Relaxed point defects in OC35Al2Si34 (Pmm2)

Each is one defect in a periodic cell, named by the atoms that it adds and removes. Nearby atoms may have rearranged, and its site needn't be the most stable one. Unless it was free, the lattice is the bulk crystal's, which may come from another functional.

O in place of one Si atom (Al4C70O3Si67, charge -2), loosely relaxed in r2SCAN:
144
Lattice="0 0 8.7316 9.2519 0 0 0 18.5159 0" pbc="T T T"
C 3.086 6.191 0.02
C 6.158 6.19 0.017
C 9.248 6.195 0.01
C 3.082 9.262 0.012
C 6.163 9.261 0.008
C 9.25 9.265 0.013
C 3.083 12.334 0.014
C 6.163 12.334 0.011
C 9.25 12.337 0.016
C 3.084 15.412 0.013
C 6.161 15.413 0.011
C 9.249 15.42 0.036
Si 4.623 0.002 1.038
Si 1.528 3.131 1.068
Si 4.622 3.093 1.077
Si 7.717 3.131 1.067
Si 1.536 6.182 1.106
Si 4.623 6.178 1.106
Si 7.707 6.181 1.104
Si 1.541 9.257 1.104
Si 4.624 9.257 1.102
Si 7.705 9.258 1.1
Si 1.542 12.332 1.105
Si 4.624 12.34 1.105
Si 7.703 12.333 1.102
Si 1.545 15.412 1.12
Si 4.623 15.421 1.092
Si 7.7 15.413 1.119
Al 1.559 18.476 1.055
Al 7.685 18.477 1.056
C 1.372 1.589 2.074
C 4.623 1.556 2.134
C 7.879 1.591 2.076
C 4.621 4.639 2.185
C 1.528 4.658 2.184
C 7.714 4.659 2.183
C 1.539 7.731 2.194
C 4.622 7.727 2.197
C 7.707 7.733 2.191
C 1.54 10.795 2.196
C 4.622 10.798 2.195
C 7.707 10.795 2.192
C 1.541 13.854 2.195
C 4.623 13.873 2.195
C 7.707 13.854 2.192
C 1.508 16.901 2.231
C 7.736 16.901 2.23
C 4.622 16.955 2.151
O 0 1.527 2.744
Si 2.995 1.548 3.246
Si 6.253 1.549 3.247
Si 3.07 4.625 3.271
Si 6.173 4.626 3.271
Si 9.245 4.615 3.322
Si 3.08 7.716 3.285
Si 6.166 7.716 3.281
Si 9.248 7.728 3.287
Si 3.082 10.798 3.287
Si 6.165 10.798 3.284
Si 9.248 10.796 3.286
Si 3.081 13.881 3.286
Si 6.166 13.881 3.283
Si 9.249 13.858 3.288
Si 9.248 16.878 3.291
Si 3.082 16.975 3.257
Si 6.163 16.975 3.255
C 3.095 0 4.286
C 6.15 0 4.284
C 3.061 3.092 4.359
C 6.179 3.094 4.359
C 3.079 6.182 4.367
C 6.167 6.182 4.365
C 9.25 6.223 4.37
C 3.08 9.261 4.379
C 6.165 9.261 4.376
C 9.249 9.272 4.378
C 3.081 12.335 4.38
C 6.165 12.335 4.377
C 9.25 12.324 4.381
C 3.08 15.415 4.369
C 6.166 15.415 4.367
C 9.25 15.364 4.397
C 9.244 3.287 4.52
O 9.247 18.12 4.46
Si 4.623 0.013 5.389
Si 4.62 3.087 5.426
Si 7.744 3.125 5.45
Si 4.624 15.422 5.446
Al 1.515 18.494 5.427
Al 7.727 18.495 5.426
Si 1.496 3.124 5.451
Si 1.536 6.183 5.463
Si 4.623 6.17 5.455
Si 7.708 6.182 5.462
Si 1.538 9.259 5.471
Si 4.624 9.255 5.467
Si 7.706 9.259 5.468
Si 1.54 12.331 5.472
Si 4.624 12.341 5.469
Si 7.705 12.331 5.47
Si 1.544 15.403 5.478
Si 7.701 15.403 5.477
C 4.622 1.557 6.504
C 4.622 4.639 6.543
C 4.622 16.954 6.501
C 1.518 1.591 6.573
C 7.724 1.591 6.572
C 1.567 4.679 6.574
C 7.677 4.68 6.575
C 1.541 7.732 6.562
C 4.622 7.719 6.555
C 7.706 7.732 6.559
C 1.54 10.796 6.565
C 4.623 10.798 6.559
C 7.707 10.795 6.562
C 1.543 13.854 6.566
C 4.623 13.877 6.558
C 7.705 13.854 6.564
C 1.535 16.891 6.601
C 7.71 16.892 6.6
Si 9.247 1.685 7.542
Si 3.08 1.545 7.612
Si 6.164 1.544 7.611
Si 3.088 4.646 7.644
Si 6.158 4.646 7.643
Si 9.247 4.669 7.614
Si 6.163 7.714 7.648
Si 9.248 7.721 7.648
Si 9.248 16.868 7.579
Si 3.095 16.96 7.621
Si 6.151 16.962 7.62
Si 3.082 7.715 7.652
Si 3.083 10.798 7.653
Si 6.164 10.797 7.65
Si 9.248 10.799 7.653
Si 3.083 13.881 7.655
Si 6.163 13.881 7.652
Si 9.249 13.876 7.651
O 9.248 18.434 8.59
C 3.125 18.504 8.646
C 6.121 18.505 8.646
C 3.085 3.1 8.722
C 6.159 3.098 8.721
C 9.248 3.133 8.712

O in place of one Si atom (Al4C70O3Si67, charge +1, atomic moments summing to 0.5 μB), loosely relaxed in r2SCAN:
144
Lattice="0 0 8.7316 9.2519 0 0 0 18.5159 0" pbc="T T T"
C -0.001 3.082 0.028
C -0.001 6.176 0.003
C 3.084 6.181 0.003
C 6.166 6.181 0.003
C 3.084 9.256 0.003
C 6.166 9.256 0.003
C 9.251 9.256 0
C 3.084 12.332 0.002
C 6.166 12.332 0.002
C 9.251 12.337 0.001
C -0.001 15.431 0.026
O 4.627 18.502 0.643
Al 1.679 -0.001 1.095
Al 7.573 -0.001 1.093
Si 1.554 3.111 1.098
Si 4.625 3.148 1.065
Si 7.696 3.111 1.098
Si 1.541 6.187 1.092
Si 4.625 6.196 1.094
Si 7.709 6.187 1.092
Si 1.54 9.256 1.09
Si 4.625 9.257 1.094
Si 7.709 9.256 1.09
Si 1.541 12.325 1.091
Si 4.625 12.317 1.092
Si 7.709 12.326 1.09
Si 1.554 15.402 1.096
Si 4.625 15.364 1.059
Si 7.697 15.402 1.095
C 1.531 1.596 2.203
C 7.718 1.595 2.202
C 1.544 4.647 2.182
C 7.707 4.647 2.181
C 4.625 4.663 2.193
C 1.543 7.72 2.184
C 4.625 7.724 2.189
C 7.707 7.72 2.183
C 1.542 10.793 2.183
C 4.625 10.791 2.188
C 7.707 10.793 2.183
C 1.544 13.866 2.18
C 4.625 13.853 2.191
C 7.707 13.866 2.179
C 1.531 16.917 2.201
C 7.719 16.918 2.2
C 4.624 1.788 2.299
C 4.624 16.73 2.29
Si 9.251 1.63 3.197
Si 9.251 16.883 3.195
Si 3.065 1.558 3.281
Si 6.185 1.557 3.279
Si -0.001 4.638 3.27
Si 3.079 4.65 3.278
Si 6.172 4.65 3.276
Si 3.082 7.722 3.277
Si 6.168 7.722 3.276
Si 9.251 7.718 3.269
Si 3.082 10.791 3.276
Si 6.168 10.791 3.276
Si 9.25 10.795 3.268
Si -0.001 13.874 3.267
Si 3.078 13.862 3.275
Si 6.172 13.862 3.274
Si 3.064 16.959 3.279
Si 6.186 16.96 3.277
O -0.001 0 4.231
C 3.117 -0.001 4.282
C 6.134 -0.001 4.281
C -0.001 3.059 4.394
C 3.074 3.112 4.377
C 6.175 3.111 4.375
C -0.001 6.17 4.365
C 3.082 6.183 4.371
C 6.167 6.182 4.37
C 3.083 9.257 4.371
C 6.167 9.257 4.37
C 9.251 9.256 4.364
C -0.001 12.343 4.364
C 3.082 12.331 4.37
C 6.167 12.331 4.369
C 3.076 15.402 4.372
C 6.173 15.403 4.37
C -0.001 15.454 4.39
Si 4.626 -0.001 5.394
Si 4.625 3.121 5.435
Si 4.624 15.392 5.433
Al 1.583 -0.001 5.46
Al 7.668 -0.001 5.46
Si 1.546 3.107 5.483
Si 7.705 3.106 5.482
Si 1.54 6.186 5.457
Si 4.625 6.187 5.459
Si 7.71 6.186 5.456
Si 1.539 9.256 5.457
Si 4.625 9.256 5.46
Si 7.711 9.256 5.456
Si 1.54 12.326 5.456
Si 4.625 12.326 5.457
Si 7.71 12.327 5.455
Si 1.545 15.407 5.479
Si 7.705 15.408 5.478
C 4.625 1.576 6.474
C 4.625 4.644 6.549
C 1.541 7.719 6.549
C 7.709 7.719 6.548
C 1.541 10.794 6.548
C 7.709 10.794 6.548
C 1.539 13.863 6.549
C 4.625 13.868 6.547
C 7.71 13.864 6.549
C 4.625 16.936 6.472
C 1.528 1.583 6.604
C 7.723 1.584 6.603
C 7.71 4.65 6.552
C 1.539 4.65 6.553
C 4.625 7.719 6.554
C 4.625 10.794 6.554
C 1.527 16.928 6.601
C 7.723 16.927 6.6
Si 3.128 1.58 7.599
Si 6.123 1.58 7.598
Si 9.251 1.633 7.601
Si -0.001 4.646 7.641
Si 3.083 4.65 7.637
Si 6.167 4.65 7.636
Si 3.081 7.721 7.641
Si 6.169 7.721 7.64
Si 9.251 7.719 7.636
Si 3.081 10.791 7.64
Si 6.169 10.791 7.64
Si 9.251 10.793 7.636
Si -0.001 13.867 7.638
Si 3.083 13.862 7.634
Si 6.167 13.862 7.634
Si 3.126 16.931 7.595
Si 6.124 16.931 7.594
Si 9.251 16.878 7.598
O 9.251 0 8.608
C 3.292 18.51 8.614
C 5.961 18.51 8.611
C 3.091 3.1 8.724
C 6.159 3.1 8.723
C 3.09 15.411 8.721
C 6.16 15.412 8.72

O in place of one Si atom (Al4C70O3Si67, charge -1, atomic moments summing to 0.5 μB), loosely relaxed in r2SCAN:
144
Lattice="0 0 8.7316 9.2519 0 0 0 18.5159 0" pbc="T T T"
C 3.085 6.183 0.003
C 6.16 6.183 0.004
C 9.248 6.19 0
C 3.082 9.258 0.004
C 6.163 9.258 0.004
C 9.248 9.261 0.006
C 3.083 12.331 0.009
C 6.163 12.331 0.01
C 9.249 12.334 0.013
C 3.084 15.411 0.014
C 6.161 15.411 0.015
C 9.248 15.422 0.036
Si 1.527 3.132 1.066
Si 4.622 3.088 1.078
Si 7.72 3.132 1.066
Si 1.54 6.189 1.09
Si 4.622 6.175 1.097
Si 7.705 6.189 1.091
Si 1.541 9.26 1.095
Si 4.622 9.257 1.096
Si 7.705 9.26 1.095
Si 1.542 12.331 1.1
Si 4.622 12.337 1.101
Si 7.703 12.331 1.101
Si 1.545 15.408 1.119
Si 4.622 15.415 1.095
Si 7.7 15.408 1.12
Al 1.543 18.487 1.088
Si 4.623 18.512 1.051
Al 7.702 18.488 1.089
C 1.353 1.618 2.131
C 4.623 1.555 2.145
C 7.896 1.619 2.134
C 4.623 4.633 2.18
C 1.534 4.661 2.172
C 7.711 4.662 2.173
C 1.539 7.728 2.184
C 4.623 7.72 2.186
C 7.706 7.728 2.185
C 1.539 10.793 2.19
C 4.623 10.795 2.19
C 7.706 10.793 2.191
C 1.539 13.854 2.194
C 4.623 13.871 2.194
C 7.707 13.854 2.194
C 1.507 16.899 2.235
C 7.737 16.899 2.236
C 4.622 16.952 2.155
O 9.25 1.746 2.842
Si 3.007 1.542 3.261
Si 6.238 1.541 3.262
Si 3.074 4.631 3.266
Si 6.171 4.631 3.267
Si 9.248 4.662 3.269
Si 3.081 7.717 3.275
Si 6.164 7.717 3.276
Si 9.249 7.731 3.276
Si 3.082 10.797 3.28
Si 6.163 10.797 3.281
Si 9.249 10.795 3.281
Si 3.081 13.877 3.284
Si 6.165 13.877 3.284
Si 9.249 13.855 3.288
Si 9.248 16.868 3.292
Si 3.083 16.966 3.261
Si 6.161 16.966 3.261
C 3.101 18.512 4.291
C 6.144 18.512 4.291
C 3.07 3.093 4.357
C 6.174 3.093 4.357
C 3.081 6.178 4.361
C 6.165 6.178 4.361
C 9.249 6.212 4.365
C 3.08 9.257 4.37
C 6.165 9.257 4.371
C 9.248 9.264 4.372
C 3.081 12.332 4.375
C 6.165 12.332 4.376
C 9.249 12.32 4.378
C 3.082 15.414 4.372
C 6.163 15.414 4.373
C 9.249 15.366 4.402
O 9.248 18.154 4.433
C 9.247 3.318 4.513
Si 4.622 0.003 5.399
Si 4.622 3.081 5.435
Al 1.521 18.476 5.426
Al 7.723 18.476 5.426
Si 1.545 3.109 5.47
Si 7.699 3.109 5.47
Si 1.54 6.188 5.454
Si 4.622 6.172 5.453
Si 7.705 6.188 5.454
Si 1.539 9.259 5.462
Si 4.622 9.256 5.46
Si 7.706 9.259 5.462
Si 1.54 12.328 5.467
Si 4.622 12.34 5.466
Si 7.705 12.328 5.468
Si 1.546 15.397 5.479
Si 4.622 15.421 5.456
Si 7.7 15.397 5.479
C 4.623 1.552 6.511
C 4.623 4.633 6.54
C 4.623 7.716 6.548
C 4.622 16.959 6.519
C 1.519 1.583 6.564
C 7.725 1.583 6.564
C 1.553 4.669 6.556
C 7.693 4.669 6.557
C 1.541 7.725 6.552
C 7.705 7.725 6.553
C 1.539 10.791 6.557
C 4.623 10.795 6.554
C 7.706 10.791 6.558
C 1.542 13.852 6.564
C 4.623 13.876 6.559
C 7.704 13.852 6.564
C 1.534 16.892 6.603
C 7.71 16.892 6.603
Si 3.083 1.535 7.618
Si 6.162 1.535 7.618
Si 9.248 1.652 7.553
Si 3.087 4.639 7.64
Si 6.159 4.639 7.641
Si 9.249 4.663 7.617
Si 3.083 7.718 7.642
Si 6.162 7.718 7.642
Si 9.249 7.724 7.639
Si 3.083 10.797 7.646
Si 6.163 10.797 7.646
Si 9.249 10.797 7.646
Si 9.249 13.87 7.649
Si 9.248 16.859 7.577
Si 3.088 16.96 7.635
Si 6.156 16.96 7.636
Si 3.082 13.877 7.653
Si 6.163 13.877 7.653
O 9.248 18.476 8.579
C 3.082 3.092 8.722
C 6.164 3.091 8.724
C 9.249 3.118 8.707
C 3.112 18.513 8.67
C 6.133 18.513 8.671

C in place of one Al atom (Al3C71O2Si68, charge +1), loosely relaxed in r2SCAN:
144
Lattice="0 0 8.7316 9.2519 0 0 0 18.5159 0" pbc="T T T"
C 9.248 3.036 0.024
C 3.097 3.097 0.007
C 6.169 3.09 0.002
C 0 6.152 0.001
C 3.085 6.167 -0.001
C 0.002 9.257 -0.001
C 0.001 12.361 0
C 3.097 15.416 0.007
C 6.168 15.424 0.002
C 9.247 15.478 0.025
C 2.896 -0.001 0.208
Al 7.675 -0.001 1.038
Si 4.651 -0.002 1.122
Si 1.565 3.034 1.061
Si 4.639 3.105 1.089
Si 7.705 3.093 1.104
Si 1.543 6.15 1.087
Si 4.628 6.173 1.09
Si 7.708 6.172 1.092
Si 1.543 9.257 1.088
Si 4.628 9.257 1.089
Si 7.71 9.256 1.089
Si 4.628 12.34 1.089
Si 7.709 12.341 1.092
Si 1.544 12.363 1.086
Si 4.639 15.409 1.089
Si 7.704 15.42 1.105
Si 1.566 15.48 1.062
C 1.939 -0.001 1.377
C 1.597 1.309 2.078
C 1.596 17.204 2.079
C 4.649 1.563 2.16
C 7.74 1.575 2.202
C 1.544 4.57 2.179
C 4.627 4.631 2.187
C 7.707 4.63 2.188
C 1.543 7.7 2.18
C 4.628 7.713 2.181
C 7.71 7.713 2.18
C 1.543 10.814 2.179
C 4.629 10.8 2.18
C 7.71 10.8 2.18
C 1.544 13.943 2.179
C 4.627 13.882 2.187
C 7.707 13.882 2.188
C 7.74 16.938 2.202
C 4.65 16.951 2.16
Si 0.021 1.542 3.179
Si 0.021 16.971 3.179
Si 3.161 1.516 3.286
Si 6.181 1.543 3.274
Si 0.002 4.609 3.264
Si 3.085 4.621 3.272
Si 6.164 4.631 3.281
Si 0.001 7.708 3.269
Si 3.086 7.711 3.271
Si 6.169 7.715 3.273
Si 0.001 10.806 3.268
Si 3.086 10.803 3.27
Si 6.169 10.798 3.273
Si 0.002 13.905 3.264
Si 3.085 13.893 3.272
Si 6.164 13.882 3.281
Si 3.16 16.996 3.285
Si 6.182 16.97 3.274
O 0 -0.001 4.237
C 6.111 -0.001 4.304
C 0.03 3.013 4.348
C 0.03 15.5 4.348
C 3.135 18.514 4.318
C 3.071 3.064 4.353
C 6.157 3.079 4.371
C 0.004 6.151 4.359
C 3.083 6.162 4.362
C 6.169 6.171 4.368
C 0.002 9.257 4.361
C 3.084 9.257 4.361
C 6.17 9.257 4.365
C 6.17 12.343 4.367
C 0.004 12.363 4.359
C 3.083 12.352 4.361
C 3.07 15.449 4.353
C 6.157 15.434 4.372
Al 1.597 -0.001 5.487
Si 4.621 -0.001 5.454
Al 7.636 -0.002 5.476
Si 1.548 3.075 5.475
Si 4.611 3.073 5.466
Si 7.701 3.079 5.451
Si 1.543 6.17 5.454
Si 4.626 6.17 5.455
Si 7.714 6.174 5.454
Si 1.543 9.256 5.455
Si 4.626 9.257 5.455
Si 7.713 9.257 5.455
Si 1.543 12.343 5.454
Si 4.626 12.343 5.454
Si 7.714 12.34 5.454
Si 1.548 15.438 5.475
Si 4.611 15.44 5.466
Si 7.701 15.435 5.451
C 1.544 4.626 6.543
C 4.622 4.621 6.545
C 7.72 4.626 6.534
C 1.542 7.711 6.545
C 4.625 7.711 6.547
C 7.714 7.713 6.546
C 1.543 10.802 6.544
C 4.624 10.802 6.546
C 7.714 10.801 6.545
C 1.544 13.887 6.543
C 4.622 13.892 6.544
C 7.721 13.888 6.535
C 4.573 1.529 6.571
C 1.501 1.579 6.61
C 7.694 1.603 6.571
C 1.501 16.934 6.61
C 7.694 16.91 6.573
C 4.572 16.984 6.57
Si 6.134 1.551 7.635
Si 9.206 1.569 7.595
Si 0.003 4.615 7.635
Si 3.085 4.635 7.636
Si 6.174 4.627 7.633
Si 0.002 7.71 7.638
Si 3.083 7.715 7.639
Si 6.169 7.714 7.636
Si 0.003 10.803 7.637
Si 3.083 10.799 7.638
Si 6.169 10.799 7.635
Si 0.003 13.899 7.635
Si 3.085 13.878 7.635
Si 6.174 13.887 7.633
Si 9.206 16.944 7.596
Si 6.134 16.963 7.635
Si 3.026 1.55 7.701
Si 3.026 16.963 7.701
O 9.058 -0.001 8.462
C 6.06 -0.001 8.663
C 6.17 6.168 8.727
C 3.085 9.257 8.73
C 6.17 9.257 8.727
C 3.085 12.347 8.73
C 6.17 12.346 8.726

Al in place of one O atom (Al5C70OSi68, charge +1), loosely relaxed in r2SCAN:
144
Lattice="0 0 8.7316 9.2519 0 0 0 18.5159 0" pbc="T T T"
C 0.009 3.104 0.029
C 6.156 3.124 0.011
C 0.001 6.191 0.007
C 3.091 6.193 0.002
C 6.165 6.193 0.007
C 0.001 9.258 0.005
C 3.089 9.258 0.002
C 6.167 9.258 0.005
C 0.001 12.326 0.007
C 3.091 12.324 0.002
C 6.165 12.323 0.007
C 0.009 15.412 0.029
C 6.156 15.392 0.012
Al 7.687 0.001 0.932
Si 4.609 0 1.034
Al 1.583 0 1.128
Si 1.57 3.145 1.087
Si 4.613 3.127 1.075
Si 7.707 3.129 1.091
Si 1.551 6.206 1.089
Si 4.625 6.195 1.095
Si 7.707 6.199 1.089
Si 1.547 9.258 1.088
Si 4.626 9.258 1.093
Si 7.709 9.258 1.089
Si 1.551 12.31 1.088
Si 4.625 12.322 1.095
Si 7.707 12.317 1.089
Si 1.57 15.371 1.087
Si 4.613 15.389 1.075
Si 7.707 15.388 1.092
C 4.621 1.566 2.131
C 4.621 16.95 2.132
C 7.736 1.589 2.195
C 1.559 1.654 2.189
C 4.622 4.649 2.186
C 1.546 4.679 2.179
C 7.712 4.66 2.184
C 1.544 7.732 2.183
C 4.627 7.724 2.189
C 7.711 7.727 2.185
C 1.544 10.785 2.183
C 4.627 10.792 2.189
C 7.711 10.789 2.185
C 1.546 13.837 2.179
C 4.622 13.868 2.186
C 7.712 13.856 2.184
C 1.559 16.862 2.189
C 7.737 16.928 2.196
Si 6.111 1.634 3.233
Si 6.111 16.882 3.233
Si 3.093 1.571 3.252
Si 0.111 1.859 3.304
Si 0.006 4.735 3.273
Si 3.081 4.661 3.274
Si 6.167 4.667 3.269
Si 0.002 7.746 3.273
Si 3.084 7.727 3.274
Si 6.169 7.728 3.273
Si 0.002 10.771 3.273
Si 3.084 10.789 3.274
Si 6.169 10.788 3.273
Si 0.006 13.781 3.273
Si 6.167 13.849 3.269
Si 3.081 13.855 3.274
Si 0.111 16.657 3.304
Si 3.093 16.945 3.252
Al 8.09 0 3.433
C 3.125 0 4.265
C 6.215 0 4.259
C 3.085 3.112 4.362
C 6.169 3.116 4.365
C 0.008 3.28 4.42
C 0.001 6.237 4.371
C 3.085 6.19 4.37
C 6.171 6.19 4.367
C 0.001 9.258 4.371
C 3.085 9.258 4.369
C 6.171 9.258 4.369
C 0.001 12.28 4.371
C 3.085 12.326 4.369
C 6.171 12.326 4.367
C 0.007 15.236 4.42
C 3.085 15.405 4.362
C 6.169 15.4 4.365
Al 1.475 0 5.362
Si 4.598 0 5.426
Si 4.618 3.122 5.446
Si 4.618 15.394 5.446
Si 1.556 3.159 5.477
Si 7.708 3.16 5.471
Si 1.544 6.21 5.458
Si 4.628 6.193 5.455
Si 7.712 6.211 5.459
Si 1.543 9.258 5.458
Si 4.627 9.258 5.455
Si 7.711 9.258 5.459
Si 1.544 12.307 5.458
Si 4.627 12.324 5.455
Si 7.712 12.306 5.459
Si 1.555 15.357 5.477
Si 7.708 15.356 5.471
Al 7.513 0 5.776
C 1.507 1.607 6.547
C 4.622 1.566 6.498
C 4.632 4.651 6.545
C 4.629 7.723 6.549
C 4.629 10.793 6.549
C 4.632 13.865 6.545
C 1.507 16.91 6.547
C 4.622 16.951 6.498
C 7.708 1.672 6.637
C 1.551 4.68 6.563
C 7.705 4.678 6.561
C 1.545 7.73 6.556
C 7.708 7.731 6.557
C 1.545 10.786 6.556
C 7.708 10.786 6.557
C 1.552 13.836 6.563
C 7.705 13.838 6.561
C 7.708 16.844 6.638
Si 3.073 1.55 7.609
Si 6.121 1.598 7.647
Si 0.017 1.689 7.575
Si 0.004 4.673 7.638
Si 3.093 4.665 7.637
Si 6.164 4.668 7.644
Si 0.001 7.729 7.639
Si 3.089 7.728 7.639
Si 6.166 7.728 7.642
Si 0.001 10.787 7.639
Si 3.089 10.788 7.639
Si 6.166 10.788 7.642
Si 0.004 13.844 7.638
Si 6.164 13.848 7.644
Si 3.093 13.851 7.637
Si 0.017 16.827 7.575
Si 6.121 16.918 7.648
Si 3.073 16.966 7.609
O 0 0 8.599
C 3.104 0 8.649
C 6.098 0 8.621
C 3.089 3.111 8.702
C 3.089 15.405 8.702

Al in place of one O atom (Al5C70OSi68, charge +3), relaxed in r2SCAN:
144
Lattice="0 0 8.7316 9.2519 0 0 0 18.5159 0" pbc="T T T"
C 0.009 3.099 0.032
C 6.158 3.115 0.017
C 0.002 6.187 0.007
C 3.089 6.19 0.004
C 6.167 6.19 0.007
C 0.002 9.258 0.006
C 3.087 9.258 0.005
C 6.168 9.258 0.006
C 0.002 12.33 0.007
C 3.089 12.326 0.004
C 6.167 12.326 0.007
C 0.009 15.418 0.032
C 6.158 15.401 0.017
Al 7.698 0 0.902
Si 4.614 0 1.04
Al 1.589 0 1.086
Si 4.614 3.138 1.083
Si 1.578 3.163 1.071
Si 7.702 3.162 1.075
Si 1.55 6.213 1.088
Si 4.625 6.201 1.094
Si 7.708 6.21 1.086
Si 1.546 9.258 1.09
Si 4.627 9.258 1.093
Si 7.71 9.258 1.089
Si 1.55 12.303 1.087
Si 4.625 12.315 1.094
Si 7.707 12.307 1.086
Si 1.578 15.353 1.071
Si 4.614 15.379 1.083
Si 7.702 15.354 1.075
C 4.615 1.568 2.132
C 4.615 16.948 2.132
C 1.565 1.631 2.181
C 7.742 1.579 2.219
C 1.548 4.669 2.181
C 4.623 4.651 2.187
C 7.711 4.656 2.188
C 1.544 7.728 2.188
C 4.628 7.724 2.189
C 7.712 7.725 2.188
C 1.544 10.788 2.188
C 4.627 10.792 2.189
C 7.712 10.792 2.188
C 1.548 13.847 2.181
C 4.623 13.866 2.187
C 7.711 13.861 2.188
C 1.565 16.886 2.18
C 7.742 16.937 2.219
Si 0.104 1.922 3.154
Si 0.104 16.594 3.154
Si 3.1 1.576 3.264
Si 6.07 1.656 3.254
Si 0.007 4.73 3.262
Si 3.087 4.669 3.278
Si 6.161 4.68 3.273
Si 0.003 7.741 3.272
Si 3.087 7.73 3.276
Si 6.168 7.732 3.274
Si 0.003 10.775 3.272
Si 3.087 10.786 3.276
Si 6.168 10.784 3.274
Si 0.007 13.786 3.262
Si 3.087 13.847 3.278
Si 6.161 13.836 3.273
Si 3.1 16.941 3.264
Si 6.07 16.861 3.254
Al 7.95 0 3.39
C 3.133 0 4.27
C 6.175 0 4.267
C 3.086 3.109 4.361
C 6.162 3.123 4.37
C 0.005 3.183 4.418
C 0.002 6.209 4.377
C 3.086 6.187 4.372
C 6.17 6.191 4.37
C 0.001 9.258 4.372
C 3.086 9.258 4.372
C 6.17 9.258 4.371
C 0.002 12.307 4.377
C 3.086 12.329 4.372
C 6.17 12.325 4.37
C 0.005 15.333 4.418
C 3.086 15.407 4.361
C 6.162 15.393 4.37
Si 4.595 0 5.443
Al 1.608 0 5.483
Si 4.614 3.131 5.455
Si 1.571 3.153 5.478
Si 7.692 3.156 5.475
Si 1.549 6.211 5.461
Si 4.628 6.2 5.459
Si 7.708 6.213 5.46
Si 1.545 9.258 5.458
Si 4.628 9.258 5.457
Si 7.71 9.258 5.458
Si 1.549 12.305 5.461
Si 4.628 12.317 5.459
Si 7.708 12.304 5.46
Si 1.571 15.363 5.478
Si 4.614 15.386 5.455
Si 7.692 15.36 5.475
Al 7.474 0 5.795
C 4.626 1.568 6.503
C 4.626 16.948 6.503
C 1.52 1.619 6.567
C 7.709 1.671 6.632
C 4.631 4.648 6.551
C 1.55 4.67 6.557
C 7.708 4.67 6.555
C 1.544 7.728 6.556
C 4.629 7.723 6.553
C 7.71 7.728 6.556
C 1.544 10.788 6.556
C 4.629 10.793 6.553
C 7.71 10.788 6.556
C 1.55 13.846 6.557
C 7.708 13.846 6.555
C 4.631 13.868 6.551
C 7.709 16.846 6.631
C 1.52 16.897 6.566
Si 3.092 1.559 7.626
Si 0.016 1.695 7.571
Si 0.004 4.682 7.631
Si 3.092 4.673 7.637
Si 6.167 4.675 7.642
Si 0.002 7.732 7.638
Si 3.088 7.731 7.64
Si 6.168 7.732 7.641
Si 0.002 10.784 7.638
Si 3.088 10.785 7.64
Si 6.168 10.785 7.641
Si 0.003 13.835 7.631
Si 3.092 13.843 7.637
Si 6.167 13.841 7.642
Si 0.016 16.821 7.571
Si 3.092 16.957 7.626
Si 6.119 1.6 7.651
Si 6.119 16.917 7.651
O 0.008 0 8.593
C 3.12 0 8.648
C 6.102 0 8.624
C 3.096 3.111 8.71
C 3.095 15.406 8.71
